Relaxed structures: amorphous Al46Ti28Hf26 oxide

A learned potential made each cell by melting and quenching, and DFT then relaxed it at 0 K.

A cell of the glass, with its volume free (Al16Hf9O62Ti10), relaxed in r2SCAN+rVV10:
97
Lattice="10.4266 0 0 0 10.4266 0 0 0 10.4266" pbc="T T T"
O 9.581 0.876 0.168
O 3.991 7.634 0.22
O 2.25 2.172 0.289
O 9.512 8.246 0.41
Al 6.876 5.287 0.649
Al 7.992 7.612 0.95
Al 0.745 8.232 1.01
Hf 3.927 1.265 1.146
Hf 8.136 2.005 1.167
O 1.532 9.73 1.174
O 7.352 3.752 1.44
O 8.372 5.954 1.453
O 5.331 10.034 1.48
O 5.492 5.572 1.71
Al 4.37 6.896 1.8
O 4.914 2.637 2.066
O 0.793 7.118 2.347
O 7.202 8.193 2.39
O 7.706 0.527 2.543
O 3.223 5.771 2.622
O 3.111 0.554 2.807
Al 1.358 10.331 2.797
O 9.078 2.55 2.867
Ti 6.476 9.683 2.913
Hf 8.711 4.6 3.01
Al 1.522 5.696 3.06
O 0.586 4.258 3.153
O 4.394 8.055 3.156
O 10.041 9.588 3.157
Hf 4.888 4.181 3.284
O 0.76 1.39 3.579
O 6.888 4.613 3.903
Hf 9.218 0.826 4.131
Al 1.35 2.946 4.122
O 9.311 6.381 4.066
O 1.922 9.076 4.066
O 3.05 3.405 4.153
Hf 0.196 7.989 4.247
Hf 3.714 9.929 4.417
Ti 3.555 6.921 4.514
O 5.679 10.344 4.551
O 1.712 6.463 4.674
O 5.409 2.9 4.866
O 4.592 5.627 4.945
O 9.038 4.127 5.086
O 8.001 9.689 5.081
O 7.762 1.786 5.288
O 3.002 0.902 5.587
Hf 7.09 3.664 5.743
O 4.046 8.303 5.705
O 10.395 10.403 5.841
O 1.176 2.685 5.939
Ti 9.235 5.785 5.898
Al 6.733 0.498 5.988
Hf 3.817 2.734 6.049
O 9.967 7.617 6.157
Ti 8.757 9.041 6.693
Ti 1.351 0.703 6.818
O 2.894 4.451 6.817
O 7.671 5.495 6.771
O 5.368 1.163 7.056
Al 1.266 3.931 7.185
O 10.252 4.899 7.245
O 5.329 3.84 7.304
Al 4.44 7.854 7.327
O 7.518 8.003 7.337
O 7.832 0.211 7.486
O 2.443 9.967 7.621
O 7.975 3.089 7.664
Al 4.157 5.28 7.745
O 5.457 6.477 7.751
O 3.069 6.92 7.853
O 3.106 2.02 7.968
Al 4.008 0.384 8.072
O 0.278 1.301 8.291
Al 7.132 6.56 8.347
O 5.027 9.171 8.262
O 9.678 9.152 8.445
Ti 8.903 4.322 8.623
Ti 6.214 2.899 8.799
O 1.292 3.611 8.918
O 8.92 6.282 8.915
Ti 8.447 0.048 9.198
Al 10.011 7.608 9.233
Al 3.023 3.226 9.395
O 7.006 4.623 9.362
O 3.467 5.01 9.453
Al 2.841 6.709 9.56
O 4.253 0.207 9.848
O 7.19 1.616 9.76
O 4.753 2.773 9.826
Ti 0.487 2.088 9.852
O 1.209 7.263 9.936
O 9.443 3.353 10.105
Ti 5.358 9.119 10.126
O 7.206 9.475 10.071
O 6.73 7.039 10.179

A cell of the glass, with its volume free (Al16Hf9O62Ti10), relaxed in r2SCAN+rVV10:
97
Lattice="10.3515 0 0 0 10.3515 0 0 0 10.3515" pbc="T T T"
Ti 8.48 3.412 0.03
O 4.204 10.031 0.087
O 3.447 5.995 0.195
Hf 5.595 5.406 0.337
Hf 3.789 8.142 0.335
Al 8.179 10.025 0.257
O 1.966 1.812 0.446
O 8.063 8.274 0.48
O 9.919 10.316 0.488
O 9.956 2.552 0.622
O 6.755 3.603 0.719
Al 5.966 1.991 0.838
O 1.816 8.711 0.803
O 1.195 4.602 0.942
O 9.242 5.167 0.988
Al 8.229 6.641 1.162
O 7.132 0.67 1.283
Al 2.846 5.032 1.623
Al 1.083 2.864 1.765
O 4.577 4.582 1.866
O 6.635 6.357 1.933
Ti 0.961 9.92 2.002
O 4.299 7.775 2.347
O 5.408 1.863 2.528
O 1.914 6.327 2.474
O 2.497 3.534 2.626
Ti 0.133 5.372 2.598
O 0.787 1.3 2.659
O 9.224 6.897 2.678
O 10.207 3.586 3.049
O 2.708 9.88 2.966
Al 5.946 7.519 3.059
Ti 2.518 7.95 3.23
O 0.549 8.671 3.212
O 7.2 8.774 3.16
Hf 6.858 0.487 3.347
O 8.979 0.009 3.396
Hf 4.308 3.291 3.54
Al 9.041 8.507 3.534
Ti 9.775 1.707 3.924
O 7.846 2.073 4.255
Al 3.419 0.292 4.443
O 5.159 10.091 4.351
O 3.667 5.171 4.466
O 0.584 5.766 4.469
O 8.296 4.922 4.632
O 3.495 1.977 4.694
O 5.804 3.844 4.838
O 5.802 7.341 4.858
O 3.002 7.731 4.863
O 9.078 7.833 5.224
Al 9.431 6.084 5.304
O 0.226 1.265 5.363
Ti 7.526 3.596 5.51
Ti 2.101 5.108 5.473
Al 5.667 9.009 5.681
Hf 5.222 5.613 5.838
O 2.452 10.014 5.777
O 1.135 3.661 6.07
O 7.2 9.748 6.134
O 2.012 6.335 6.749
Al 8.558 8.718 6.659
O 8.71 2.782 6.771
O 3.674 4.281 6.815
Ti 2.932 8.247 6.751
O 6.169 1.997 6.939
O 9.535 5.493 6.931
O 4.496 9.156 6.94
O 6.836 4.928 6.96
Hf 1.089 0.389 7.05
O 4.421 6.725 7.214
O 9.43 10.136 7.259
O 1.146 8.704 7.386
Ti 0.045 3.699 7.465
Hf 7.78 1.024 7.61
O 7.875 7.503 7.749
Hf 4.634 2.815 7.831
O 3.105 1.527 7.93
Al 8.11 5.695 8.034
O 0.31 2 8.294
Hf 3.149 5.669 8.438
O 1.366 4.618 8.678
O 2.834 7.775 8.862
O 9.199 4.418 8.985
O 4.81 4.502 9.024
O 7.335 9.822 9.026
O 1.494 10.296 9.16
Al 7.098 7.981 9.31
Al 1.179 8.428 9.254
O 7.95 1.971 9.383
Ti 3.216 0.965 9.72
O 7.43 6.034 9.729
O 0.182 7.046 9.651
O 4.823 2.041 9.818
Al 0.42 1.282 9.924
Al 0.233 5.339 9.928
O 5.493 7.498 9.909

A cell of the glass, with its volume free (Al16Hf10O62Ti9), relaxed in r2SCAN+rVV10:
97
Lattice="10.2827 0 0 0 10.2827 0 0 0 10.2827" pbc="T T T"
Ti 4.314 8.434 0.231
O 9.608 1.955 0.459
Hf 7.732 2.958 0.586
O 8.427 6.977 0.601
O 3.812 1.874 0.677
O 5.273 9.993 0.661
Hf 4.017 3.856 0.833
O 0.956 6.645 0.753
Ti 6.82 6.296 1.312
Al 8.126 8.658 1.316
O 9.256 4.402 1.546
Ti 0.461 10.216 1.457
O 5.82 3.146 1.649
O 1.547 1.282 1.829
Hf 0.688 3.082 1.842
O 3.74 7.908 1.762
O 7.367 1.337 2.022
O 4.866 5.437 1.991
O 2.481 4.137 2.113
O 1.401 8.915 2.055
Hf 5.25 1.109 2.2
Al 1.029 7.261 2.391
O 6.88 7.976 2.353
O 9.207 9.54 2.461
O 7.326 5.255 2.844
Al 3.954 6.65 2.95
O 9.792 6.911 3.247
O 9.825 1.97 3.406
Al 9.094 5.232 3.363
Hf 5.592 4.112 3.548
O 0.409 4.331 3.52
O 2.227 6.543 3.467
O 5.444 10.024 3.513
Ti 8.139 1.322 3.712
O 4.451 2.316 3.7
Al 2.171 4.759 3.966
O 5.127 7.23 4.091
O 7.029 2.774 4.151
Al 6.285 8.634 4.213
O 3.948 5.098 4.371
O 2.223 3.101 4.56
Hf 9.39 8.588 4.573
O 1.453 8.769 4.679
O 7.8 10.045 4.679
Hf 0.317 2.868 5.239
O 8.935 4.612 5.216
O 7.684 7.649 5.179
O 6.245 4.879 5.329
Ti 3.457 1.896 5.366
O 1.373 5.36 5.631
O 8.668 2.072 5.72
Al 7.515 3.582 5.698
Ti 4.925 6.235 5.669
Ti 1.764 7.26 5.665
O 9.976 10.046 5.848
O 3.543 0.083 6.04
O 1.55 1.438 5.991
O 10.143 7.283 6.009
O 5.615 8.572 6.003
Al 1.543 9.978 6.077
O 3.389 6.802 6.392
O 4.498 2.678 6.537
Al 8.426 0.509 6.58
Hf 9.978 5.501 6.884
O 6.564 0.771 6.954
Al 5.019 9.953 7.007
O 0.245 3.526 7.23
Hf 7.076 7.797 7.204
O 1.656 8.629 7.299
O 6.941 3.523 7.404
O 5.701 6.18 7.594
O 8.186 6.117 7.668
O 8.41 9.187 7.657
Al 5.78 2.196 7.764
O 9.262 1.203 8.182
O 4.599 0.915 8.493
Al 7.366 4.815 8.517
O 5.727 8.98 8.451
O 0.422 6.289 8.632
Ti 0.138 2.557 8.879
O 1.674 1.677 8.996
Al 4.639 6.103 8.985
Al 9.061 9.997 9.077
O 8.904 4.069 9.222
Hf 1.52 8.001 9.185
O 4.128 4.484 9.302
O 3.307 7.173 9.28
Al 6.197 0.121 9.487
O 6.677 1.9 9.491
Al 3.167 0.967 9.58
O 2.818 9.54 9.873
O 0.124 9.36 9.974
O 0.966 3.973 10.21
O 6.804 4.786 10.215
O 7.76 9.734 10.218
Ti 10.094 5.399 10.272
O 5.597 7.007 10.253
